Relaxed structures from a DFT study of pyridine adsorbed on bare GaAs(110)

They can include metastable forms and reference structures, such as a clean host or a free molecule. Learned potentials proposed many of the starting structures, and made any amorphous part.

A slab (As30C5Ga30H5N), relaxed in r2SCAN+rVV10 with the first 24 atoms held:
71
Lattice="11.9803 0 0 0 11.2952 0 0 0 29" pbc="T T F"
As 1.997 1.584 5
As 5.99 1.583 5.001
As 9.984 1.584 5
As 1.997 7.231 5
As 5.99 7.231 5
As 9.984 7.231 5
Ga 0 0.397 5.671
Ga 3.993 0.396 5.671
Ga 7.987 0.396 5.671
Ga 0 6.044 5.671
Ga 3.993 6.044 5.671
Ga 7.987 6.044 5.671
Ga 1.996 2.787 7.159
Ga 5.99 2.787 7.159
Ga 9.984 2.787 7.159
As 0 4.211 7.239
As 3.993 4.21 7.239
As 7.987 4.21 7.239
Ga 1.997 8.434 7.158
Ga 5.99 8.434 7.159
Ga 9.984 8.434 7.158
As 0 9.858 7.238
As 3.994 9.858 7.238
As 7.987 9.858 7.238
As 1.993 1.422 9.227
As 5.989 1.421 9.226
As 9.986 1.422 9.226
Ga 0 5.648 9.23
Ga 3.992 5.654 9.226
Ga 7.986 5.655 9.225
As 1.994 7.085 9.233
As 5.989 7.087 9.233
As 9.985 7.085 9.233
Ga 3.989 11.287 9.235
Ga 7.99 11.287 9.235
Ga -0.001 11.278 9.253
As -0.001 4.191 11.208
As 3.986 4.201 11.201
As 7.991 4.2 11.198
As 3.985 9.862 11.243
As 7.993 9.862 11.243
Ga 1.994 2.766 11.298
Ga 5.988 2.796 11.278
Ga 9.984 2.769 11.294
Ga 1.971 8.448 11.301
Ga 5.989 8.448 11.302
Ga 10.006 8.448 11.3
As 11.979 9.897 11.27
Ga 3.99 0.431 12.781
Ga 7.986 0.435 12.779
Ga -0.001 6.013 12.773
Ga 4.003 6.022 12.767
Ga 7.973 6.021 12.765
Ga 11.977 0.249 13.088
As 5.988 1.609 13.447
As 9.973 1.616 13.45
As 2.001 7.191 13.44
As 9.976 7.188 13.438
As 2.002 1.612 13.454
As 5.989 7.218 13.454
N 11.964 10.38 14.82
H 2.041 10.322 14.902
H 9.905 10.323 14.859
C 1.132 10.003 15.398
C 10.803 10.004 15.374
C 10.75 9.264 16.541
C 1.16 9.263 16.565
H 9.789 8.978 16.945
H 2.112 8.976 16.99
C 11.939 8.893 17.152
H 11.93 8.312 18.066

A slab (As30C5Ga30H5N), relaxed in r2SCAN+rVV10 with the first 24 atoms held:
71
Lattice="11.9803 0 0 0 11.2952 0 0 0 29" pbc="T T F"
As 1.997 1.584 5
As 5.99 1.583 5.001
As 9.984 1.584 5
As 1.997 7.231 5
As 5.99 7.231 5
As 9.984 7.231 5
Ga 0 0.397 5.671
Ga 3.993 0.396 5.671
Ga 7.987 0.396 5.671
Ga 0 6.044 5.671
Ga 3.993 6.044 5.671
Ga 7.987 6.044 5.671
Ga 1.996 2.787 7.159
Ga 5.99 2.787 7.159
Ga 9.984 2.787 7.159
As 0 4.211 7.239
As 3.993 4.21 7.239
As 7.987 4.21 7.239
Ga 1.997 8.434 7.158
Ga 5.99 8.434 7.159
Ga 9.984 8.434 7.158
As 0 9.858 7.238
As 3.994 9.858 7.238
As 7.987 9.858 7.238
As 2 1.423 9.227
As 5.987 1.422 9.226
As 9.984 1.421 9.226
Ga 3.993 5.647 9.229
Ga 0.001 5.654 9.226
Ga 7.988 5.655 9.225
As 1.999 7.085 9.233
As 5.989 7.084 9.233
As 9.985 7.088 9.233
Ga 0.004 11.287 9.236
Ga 7.983 11.287 9.235
Ga 3.993 11.278 9.253
As 0.006 4.2 11.2
As 3.993 4.19 11.207
As 7.982 4.201 11.199
As 0.008 9.862 11.243
As 7.98 9.862 11.243
Ga 1.998 2.766 11.298
Ga 5.99 2.769 11.294
Ga 9.984 2.795 11.278
Ga 2.021 8.448 11.3
Ga 5.967 8.448 11.3
Ga 9.984 8.448 11.302
As 3.994 9.897 11.269
Ga 0.004 0.431 12.783
Ga 7.989 0.434 12.779
Ga 3.993 6.013 12.772
Ga 7.998 6.021 12.766
Ga 11.967 6.021 12.766
Ga 3.998 0.249 13.087
As 6.001 1.617 13.449
As 9.986 1.609 13.447
As 1.99 7.189 13.438
As 5.995 7.189 13.439
As 1.992 1.611 13.454
As 9.983 7.218 13.454
N 4.01 10.378 14.818
H 1.953 10.298 14.882
H 6.069 10.345 14.876
C 2.861 9.986 15.384
C 5.17 10.013 15.381
C 2.831 9.24 16.547
C 5.221 9.269 16.545
H 1.879 8.94 16.962
H 6.182 8.993 16.957
C 4.031 8.881 17.143
H 4.04 8.296 18.055
